Relaxed structures from a DFT study of interstitial K at the Frank partial of interstitial type in Si (Fd-3m)

They can include metastable forms and reference structures, such as a clean host or a free molecule. Learned potentials proposed many of the starting structures, and made any amorphous part.

The defect in the dipole's cell (KSi624, net moment 1 μB), relaxed in r2SCAN:
625
Lattice="20.0514 -20.3168 -0.0005 20.2121 20.3168 -0.0013 0 0 15.3992" pbc="T T T"
Si 25.354 -12.417 0.025
Si 18.632 -9.778 0.018
Si 20.879 -9.049 0.043
Si 14.146 -6.732 0.035
Si 30.024 4.571 0.016
Si 23.361 5.914 0.048
Si 18.814 9.011 0.033
Si 21.062 9.765 0
Si 14.343 12.383 0.032
Si 25.368 -10.078 0.068
Si 27.656 -9.558 0.117
Si 27.651 -7.182 0.142
Si 20.891 -6.707 0.088
Si 23.165 -6.05 0.115
Si 16.377 -5.887 0.067
Si 16.384 -3.512 0.122
Si 11.806 -2.797 0.117
Si 18.659 -2.747 0.139
Si 21.06 2.737 0.146
Si 23.351 3.508 0.146
Si 16.466 3.597 0.145
Si 16.512 5.971 0.101
Si 9.783 6.544 0.139
Si 18.793 6.659 0.072
Si 12.05 7.124 0.127
Si 12.048 9.503 0.116
Si 14.331 10.04 0.064
Si 29.92 -6.614 0.163
Si 29.937 -4.228 0.236
Si 23.179 -3.693 0.161
Si 25.458 -3.058 0.198
Si 18.705 -0.374 0.202
Si 20.977 0.359 0.214
Si 14.178 2.89 0.173
Si 9.76 4.151 0.18
Si 14.18 0.472 0.286
Si 25.355 -0.696 0.359
Si 11.919 -0.291 0.427
Si 27.603 4.247 0.484
Si 27.521 -0.004 0.862
Si 8.296 -1.331 1.465
Si 31.329 1.338 1.479
Si 6.008 -1.134 1.589
Si 5.945 1.126 1.648
Si 33.626 1.144 1.62
Si 33.722 -1.121 1.689
Si 3.833 1.949 1.736
Si 37.798 1.973 1.746
Si 26.869 6.231 1.658
Si 22.08 18.348 1.726
Si 19.733 -19.154 1.756
Si 17.546 -16.001 1.842
Si 6.39 -4.752 1.83
Si 8.509 -3.623 1.834
Si 35.834 -1.953 1.751
Si 26.957 2.371 1.787
Si 31.16 3.672 1.834
Si 33.292 4.794 1.843
Si 28.925 7.402 1.842
Si 19.937 15.208 1.85
Si 22.13 16.007 1.824
Si 19.932 19.152 1.751
Si 24.111 -16.071 1.871
Si 19.743 -15.215 1.857
Si 13.079 -13.188 1.862
Si 19.743 -12.886 1.899
Si 15.262 -12.227 1.888
Si 21.979 -12.168 1.923
Si 15.264 -9.868 1.923
Si 10.847 -9.497 1.878
Si 17.492 -9.032 1.948
Si 10.873 -7.138 1.878
Si 33.33 -4.758 1.924
Si 35.621 -4.256 1.877
Si 6.358 4.726 1.901
Si 22.215 9.025 1.927
Si 28.926 9.733 1.87
Si 24.43 9.916 1.899
Si 17.714 12.144 1.919
Si 24.439 12.269 1.874
Si 19.947 12.875 1.887
Si 26.624 13.242 1.851
Si 26.441 -13.269 1.95
Si 28.744 -10.469 2.046
Si 21.998 -9.836 1.967
Si 24.276 -9.224 1.998
Si 24.29 -6.868 2.04
Si 17.501 -6.674 1.993
Si 12.991 -5.999 1.968
Si 19.759 -5.923 2.018
Si 12.974 -3.573 2.035
Si 24.526 2.512 1.999
Si 19.939 5.881 1.998
Si 22.204 6.657 1.964
Si 15.402 6.815 2.023
Si 8.697 7.473 2.05
Si 15.422 9.178 1.99
Si 17.697 9.808 1.956
Si 10.962 10.41 2.048
Si 13.256 13.233 1.962
Si 31.008 -7.534 2.073
Si 26.575 -6.272 2.077
Si 26.6 -3.88 2.126
Si 19.777 -3.566 2.065
Si 22.054 -2.873 2.092
Si 15.233 -2.73 2.055
Si 17.572 0.416 2.136
Si 17.61 2.79 2.074
Si 10.798 3.149 2.14
Si 19.901 3.516 2.056
Si 13.079 3.791 2.089
Si 13.12 6.194 2.055
Si 28.899 -3.308 2.227
Si 22.022 -0.512 2.164
Si 15.308 -0.339 2.185
Si 24.264 0.166 2.238
Si 10.88 0.716 2.428
Si 28.801 -0.948 2.642
Si 8.823 -0.065 3.329
Si 30.831 0.058 3.359
Si 5.029 -1.921 3.536
Si 32.515 -1.603 3.602
Si 2.873 -1.159 3.641
Si 7.147 1.595 3.567
Si 34.615 1.937 3.564
Si 20.746 -18.351 3.684
Si 5.183 -4.209 3.746
Si 36.832 -1.149 3.674
Si 2.833 1.152 3.661
Si 36.775 1.165 3.653
Si 25.663 6.673 3.729
Si 18.919 18.348 3.68
Si 20.819 -16.01 3.778
Si 23.038 -15.277 3.799
Si 16.448 -15.232 3.771
Si 23.072 -12.967 3.845
Si 16.421 -12.909 3.809
Si 18.635 -12.111 3.828
Si 11.956 -10.212 3.806
Si 7.58 -7.678 3.786
Si 9.715 -6.518 3.796
Si 9.733 -4.133 3.784
Si 32.24 -3.896 3.844
Si 7.445 3.875 3.822
Si 29.915 4.142 3.771
Si 34.487 4.232 3.761
Si 23.403 5.84 3.84
Si 29.975 6.562 3.759
Si 32.107 7.737 3.78
Si 25.634 9.116 3.767
Si 21.064 9.76 3.849
Si 27.75 10.279 3.8
Si 21.062 12.103 3.814
Si 16.619 12.947 3.842
Si 23.268 12.93 3.791
Si 23.226 15.25 3.757
Si 16.641 15.262 3.804
Si 18.856 16.004 3.771
Si 25.354 -12.418 3.877
Si 25.369 -10.079 3.921
Si 18.639 -9.772 3.871
Si 14.113 -9.152 3.851
Si 20.888 -9.036 3.896
Si 14.131 -6.761 3.892
Si 20.908 -6.688 3.94
Si 16.363 -5.902 3.922
Si 23.403 3.445 3.916
Si 16.513 5.971 3.95
Si 18.795 6.658 3.918
Si 18.815 9.01 3.881
Si 14.331 10.039 3.916
Si 14.343 12.381 3.886
Si 27.657 -9.561 3.971
Si 27.655 -7.186 3.999
Si 29.927 -6.631 4.029
Si 23.189 -6.017 3.969
Si 23.221 -3.647 4.016
Si 16.375 -3.524 3.976
Si 11.803 -2.8 3.971
Si 18.649 -2.757 3.994
Si 27.944 2.573 3.968
Si 21.083 2.712 3.958
Si 14.176 2.889 4.023
Si 16.465 3.596 3.994
Si 9.761 4.152 4.031
Si 9.784 6.544 3.989
Si 12.05 7.123 3.978
Si 12.048 9.5 3.969
Si 29.945 -4.255 4.112
Si 25.512 -2.964 4.059
Si 18.687 -0.385 4.064
Si 20.954 0.342 4.075
Si 14.179 0.472 4.137
Si 25.495 -0.557 4.185
Si 11.918 -0.292 4.278
Si 27.788 0.131 4.453
Si 8.296 -1.332 5.315
Si 6.008 -1.132 5.438
Si 31.346 1.337 5.353
Si 33.721 -1.124 5.527
Si 5.946 1.128 5.498
Si 33.639 1.139 5.47
Si 19.724 -19.151 5.601
Si 35.832 -1.955 5.598
Si 3.834 1.951 5.586
Si 37.786 1.975 5.587
Si 22.076 18.355 5.574
Si 19.926 19.155 5.601
Si 24.112 -16.069 5.721
Si 17.541 -16 5.691
Si 19.739 -15.214 5.707
Si 13.062 -13.2 5.704
Si 19.745 -12.884 5.749
Si 15.248 -12.229 5.732
Si 10.806 -9.556 5.727
Si 10.866 -7.182 5.726
Si 6.388 -4.755 5.68
Si 35.621 -4.257 5.728
Si 8.507 -3.624 5.684
Si 31.149 3.647 5.684
Si 33.271 4.787 5.687
Si 26.756 5.973 5.722
Si 28.839 7.207 5.7
Si 28.9 9.589 5.711
Si 24.463 9.845 5.7
Si 24.454 12.22 5.692
Si 19.944 12.876 5.734
Si 26.621 13.237 5.7
Si 19.934 15.209 5.698
Si 22.123 16.016 5.669
Si 26.444 -13.268 5.801
Si 21.982 -12.163 5.773
Si 15.264 -9.87 5.771
Si 22.004 -9.831 5.818
Si 24.281 -9.213 5.848
Si 17.494 -9.026 5.798
Si 17.512 -6.665 5.842
Si 12.977 -6.015 5.818
Si 33.328 -4.748 5.771
Si 26.732 3.52 5.828
Si 6.359 4.727 5.751
Si 19.957 5.872 5.83
Si 22.236 6.624 5.777
Si 22.231 8.996 5.755
Si 15.421 9.177 5.84
Si 17.696 9.808 5.803
Si 17.711 12.144 5.768
Si 13.255 13.241 5.812
Si 28.746 -10.469 5.898
Si 31.012 -7.539 5.934
Si 24.302 -6.854 5.891
Si 26.585 -6.249 5.926
Si 19.773 -5.902 5.867
Si 12.971 -3.585 5.886
Si 19.802 -3.54 5.913
Si 22.089 -2.822 5.94
Si 15.227 -2.735 5.907
Si 24.477 2.688 5.899
Si 17.62 2.788 5.914
Si 19.92 3.508 5.881
Si 13.08 3.791 5.939
Si 13.121 6.194 5.905
Si 15.402 6.815 5.872
Si 8.698 7.473 5.901
Si 10.965 10.407 5.905
Si 26.616 -3.848 5.976
Si 22.11 -0.448 6
Si 15.301 -0.342 6.038
Si 17.563 0.413 5.991
Si 10.799 3.149 5.99
Si 28.899 -3.229 6.066
Si 24.376 0.298 6.065
Si 10.881 0.717 6.278
Si 28.819 -0.817 6.421
Si 8.823 -0.062 7.177
Si 30.86 0.065 7.233
Si 5.027 -1.917 7.383
Si 7.147 1.596 7.417
Si 34.624 1.937 7.413
Si 20.741 -18.349 7.529
Si 32.532 -1.599 7.455
Si 2.872 -1.155 7.488
Si 36.827 -1.149 7.522
Si 2.83 1.155 7.508
Si 36.781 1.166 7.503
Si 18.915 18.348 7.53
Si 20.818 -16.008 7.626
Si 23.038 -15.275 7.649
Si 16.439 -15.231 7.618
Si 9.713 -6.525 7.636
Si 5.179 -4.204 7.588
Si 9.736 -4.14 7.628
Si 29.94 4.169 7.642
Si 34.477 4.231 7.606
Si 29.984 6.561 7.625
Si 25.581 6.759 7.64
Si 32.108 7.735 7.63
Si 25.605 9.162 7.642
Si 27.751 10.254 7.63
Si 27.801 12.619 7.619
Si 23.272 12.918 7.605
Si 23.227 15.242 7.585
Si 18.855 16.004 7.62
Si 23.076 -12.964 7.694
Si 16.416 -12.908 7.652
Si 25.357 -12.413 7.726
Si 18.633 -12.108 7.675
Si 11.953 -10.218 7.651
Si 18.642 -9.768 7.718
Si 14.109 -9.153 7.695
Si 20.892 -9.027 7.744
Si 14.133 -6.762 7.737
Si 32.243 -3.887 7.696
Si 7.447 3.875 7.672
Si 23.352 5.884 7.731
Si 18.819 9.006 7.722
Si 21.07 9.749 7.679
Si 21.065 12.095 7.651
Si 14.342 12.386 7.735
Si 16.619 12.947 7.693
Si 16.64 15.262 7.655
Si 25.373 -10.073 7.77
Si 27.66 -9.55 7.819
Si 27.657 -7.171 7.847
Si 20.917 -6.678 7.788
Si 23.197 -5.998 7.816
Si 16.366 -5.9 7.768
Si 16.381 -3.521 7.823
Si 11.802 -2.801 7.818
Si 18.657 -2.75 7.84
Si 21.047 2.728 7.826
Si 27.892 2.798 7.825
Si 23.322 3.504 7.806
Si 16.474 3.595 7.838
Si 16.518 5.969 7.793
Si 9.785 6.543 7.84
Si 18.802 6.653 7.754
Si 12.052 7.122 7.83
Si 12.05 9.499 7.823
Si 14.331 10.042 7.766
Si 29.924 -6.597 7.874
Si 29.939 -4.206 7.948
Si 23.236 -3.623 7.863
Si 25.522 -2.921 7.902
Si 18.707 -0.379 7.904
Si 20.98 0.357 7.911
Si 14.182 2.889 7.87
Si 9.762 4.151 7.881
Si 25.512 -0.501 8.024
Si 14.178 0.472 7.989
Si 11.918 -0.293 8.129
Si 27.766 0.275 8.216
Si 8.296 -1.329 9.16
Si 31.37 1.352 9.216
Si 6.008 -1.131 9.285
Si 5.944 1.128 9.346
Si 33.657 1.145 9.324
Si 33.725 -1.118 9.385
Si 3.831 1.95 9.435
Si 37.793 1.976 9.436
Si 22.079 18.348 9.418
Si 19.93 19.154 9.447
Si 19.729 -19.152 9.45
Si 17.539 -15.999 9.536
Si 6.389 -4.751 9.517
Si 8.508 -3.621 9.525
Si 35.834 -1.954 9.452
Si 33.279 4.792 9.544
Si 24.422 9.922 9.539
Si 24.435 12.273 9.533
Si 26.62 13.244 9.528
Si 19.938 15.204 9.543
Si 22.128 16.007 9.507
Si 24.112 -16.07 9.57
Si 19.739 -15.212 9.554
Si 26.444 -13.268 9.649
Si 13.069 -13.195 9.551
Si 19.75 -12.881 9.592
Si 15.254 -12.225 9.579
Si 21.986 -12.159 9.619
Si 15.267 -9.867 9.615
Si 10.807 -9.547 9.569
Si 17.496 -9.022 9.644
Si 10.866 -7.175 9.569
Si 33.325 -4.742 9.623
Si 35.62 -4.256 9.58
Si 31.16 3.656 9.552
Si 6.359 4.727 9.6
Si 26.722 6.069 9.593
Si 22.19 6.659 9.648
Si 28.837 7.236 9.552
Si 22.21 9.025 9.613
Si 28.899 9.611 9.557
Si 17.701 9.804 9.649
Si 17.716 12.141 9.614
Si 19.95 12.869 9.577
Si 28.747 -10.467 9.744
Si 22.008 -9.825 9.665
Si 24.285 -9.205 9.695
Si 24.306 -6.843 9.737
Si 17.515 -6.661 9.688
Si 12.98 -6.012 9.662
Si 19.777 -5.896 9.714
Si 12.973 -3.582 9.731
Si 19.899 3.519 9.748
Si 26.693 3.636 9.725
Si 19.931 5.883 9.689
Si 15.407 6.813 9.719
Si 8.699 7.474 9.749
Si 15.425 9.176 9.687
Si 13.254 13.246 9.663
Si 31.007 -7.521 9.778
Si 26.588 -6.229 9.771
Si 26.619 -3.821 9.818
Si 19.808 -3.533 9.761
Si 22.094 -2.809 9.787
Si 15.231 -2.732 9.753
Si 22.116 -0.432 9.846
Si 17.577 0.416 9.836
Si 24.463 2.726 9.752
Si 17.611 2.79 9.771
Si 10.801 3.149 9.839
Si 13.084 3.79 9.788
Si 13.125 6.192 9.754
Si 10.962 10.418 9.752
Si 28.892 -3.164 9.899
Si 15.311 -0.341 9.884
Si 24.377 0.328 9.909
Si 10.879 0.717 10.127
Si 28.799 -0.714 10.234
Si 8.821 -0.063 11.025
Si 30.855 0.098 11.095
Si 5.029 -1.919 11.231
Si 32.521 -1.587 11.306
Si 2.87 -1.163 11.337
Si 7.144 1.595 11.266
Si 34.638 1.943 11.266
Si 20.742 -18.351 11.38
Si 5.183 -4.207 11.434
Si 36.839 -1.149 11.37
Si 2.829 1.149 11.359
Si 36.793 1.167 11.355
Si 25.521 6.906 11.44
Si 23.223 15.258 11.438
Si 18.925 18.345 11.378
Si 20.818 -16.01 11.474
Si 23.038 -15.276 11.496
Si 16.449 -15.228 11.469
Si 23.073 -12.965 11.542
Si 16.433 -12.904 11.493
Si 18.644 -12.106 11.519
Si 11.96 -10.198 11.494
Si 14.118 -9.143 11.54
Si 7.581 -7.659 11.46
Si 9.715 -6.508 11.477
Si 9.734 -4.127 11.473
Si 32.236 -3.879 11.549
Si 7.446 3.875 11.521
Si 29.945 4.215 11.504
Si 34.486 4.237 11.459
Si 29.993 6.605 11.476
Si 32.124 7.758 11.474
Si 25.569 9.271 11.468
Si 21.06 9.762 11.541
Si 27.742 10.305 11.462
Si 21.06 12.106 11.507
Si 16.624 12.944 11.54
Si 23.262 12.942 11.459
Si 16.646 15.259 11.501
Si 18.861 16.001 11.468
Si 25.356 -12.414 11.574
Si 25.372 -10.074 11.616
Si 18.645 -9.766 11.564
Si 20.894 -9.027 11.591
Si 14.136 -6.753 11.582
Si 20.915 -6.678 11.636
Si 16.37 -5.894 11.615
Si 23.338 5.919 11.581
Si 16.513 5.971 11.649
Si 18.793 6.659 11.617
Si 18.813 9.011 11.578
Si 14.334 10.039 11.612
Si 14.345 12.382 11.58
Si 27.66 -9.553 11.664
Si 27.654 -7.175 11.687
Si 29.916 -6.58 11.717
Si 23.194 -6.001 11.664
Si 23.229 -3.627 11.71
Si 16.384 -3.516 11.671
Si 25.511 -2.929 11.75
Si 11.804 -2.797 11.663
Si 18.66 -2.745 11.687
Si 21.051 2.741 11.683
Si 14.18 2.889 11.723
Si 27.822 2.954 11.728
Si 23.327 3.529 11.666
Si 16.468 3.597 11.694
Si 9.762 4.152 11.73
Si 9.786 6.544 11.688
Si 12.053 7.123 11.676
Si 12.05 9.501 11.667
Si 29.924 -4.177 11.783
Si 18.715 -0.374 11.755
Si 20.991 0.367 11.764
Si 14.181 0.472 11.835
Si 25.476 -0.508 11.874
Si 11.919 -0.291 11.975
Si 27.709 0.262 12.078
Si 8.294 -1.328 13.011
Si 6.006 -1.133 13.136
Si 31.425 1.367 13.088
Si 33.736 -1.126 13.227
Si 5.944 1.126 13.197
Si 33.698 1.141 13.186
Si 19.73 -19.154 13.303
Si 35.845 -1.959 13.296
Si 3.831 1.948 13.284
Si 37.794 1.974 13.293
Si 22.081 18.347 13.275
Si 19.932 19.151 13.3
Si 24.111 -16.071 13.419
Si 17.545 -16 13.387
Si 19.742 -15.215 13.404
Si 13.106 -13.164 13.384
Si 19.744 -12.885 13.445
Si 15.285 -12.213 13.42
Si 10.823 -9.515 13.412
Si 10.865 -7.149 13.414
Si 6.388 -4.744 13.37
Si 35.625 -4.26 13.426
Si 8.509 -3.619 13.376
Si 31.174 3.738 13.426
Si 6.358 4.727 13.449
Si 33.309 4.822 13.404
Si 26.656 6.313 13.372
Si 28.851 7.33 13.383
Si 28.896 9.686 13.391
Si 24.409 9.959 13.398
Si 24.427 12.3 13.39
Si 19.949 12.875 13.434
Si 26.621 13.253 13.383
Si 19.939 15.207 13.397
Si 22.131 16.006 13.369
Si 26.442 -13.268 13.498
Si 21.98 -12.166 13.47
Si 15.278 -9.854 13.461
Si 21.999 -9.835 13.514
Si 24.277 -9.22 13.543
Si 17.505 -9.017 13.491
Si 17.517 -6.656 13.536
Si 12.986 -6.003 13.509
Si 33.331 -4.754 13.462
Si 19.936 5.885 13.547
Si 22.198 6.663 13.516
Si 22.209 9.033 13.472
Si 15.423 9.178 13.539
Si 17.699 9.807 13.505
Si 17.715 12.144 13.468
Si 13.257 13.237 13.506
Si 28.745 -10.467 13.593
Si 31.006 -7.525 13.615
Si 24.291 -6.863 13.584
Si 26.576 -6.265 13.615
Si 19.778 -5.895 13.563
Si 12.973 -3.575 13.579
Si 19.807 -3.529 13.609
Si 22.095 -2.809 13.637
Si 15.232 -2.73 13.602
Si 17.614 2.792 13.625
Si 24.478 2.774 13.622
Si 19.907 3.52 13.608
Si 13.08 3.791 13.638
Si 26.602 3.966 13.625
Si 13.121 6.194 13.604
Si 15.403 6.815 13.572
Si 8.698 7.474 13.598
Si 10.962 10.416 13.594
Si 26.59 -3.871 13.659
Si 22.129 -0.422 13.704
Si 15.308 -0.339 13.732
Si 17.573 0.417 13.683
Si 10.799 3.149 13.689
Si 28.86 -3.221 13.773
Si 24.402 0.334 13.784
Si 10.879 0.716 13.976
Si 28.699 -0.81 14.202
K 28.81 2.051 14.47
Si 8.822 -0.064 14.877
Si 30.87 -0.022 14.916
Si 5.03 -1.922 15.085
Si 7.145 1.594 15.117
Si 34.642 1.943 15.136
Si 20.744 -18.352 15.232
Si 32.557 -1.639 15.152
Si 2.873 -1.162 15.19
Si 36.833 -1.152 15.223
Si 2.832 1.15 15.21
Si 36.795 1.163 15.213
Si 18.921 18.346 15.231
Si 20.818 -16.011 15.325
Si 23.038 -15.277 15.347
Si 16.457 -15.229 15.32
Si 11.995 -10.123 15.344
Si 7.582 -7.649 15.319
Si 9.72 -6.505 15.335
Si 5.185 -4.21 15.292
Si 9.733 -4.124 15.327
Si 34.499 4.236 15.316
Si 30.102 6.866 15.305
Si 25.516 6.983 15.307
Si 32.234 7.863 15.315
Si 25.559 9.327 15.335
Si 27.754 10.317 15.33
Si 23.271 12.928 15.336
Si 23.228 15.248 15.303
Si 18.86 16.003 15.32
Si 23.071 -12.966 15.393
Si 16.42 -12.908 15.354
Si 18.633 -12.115 15.375
Si 14.149 -9.111 15.392
Si 32.245 -3.92 15.393
Si 7.445 3.874 15.371
Si 21.063 12.107 15.363
Si 16.621 12.946 15.392
Si 16.644 15.262 15.354
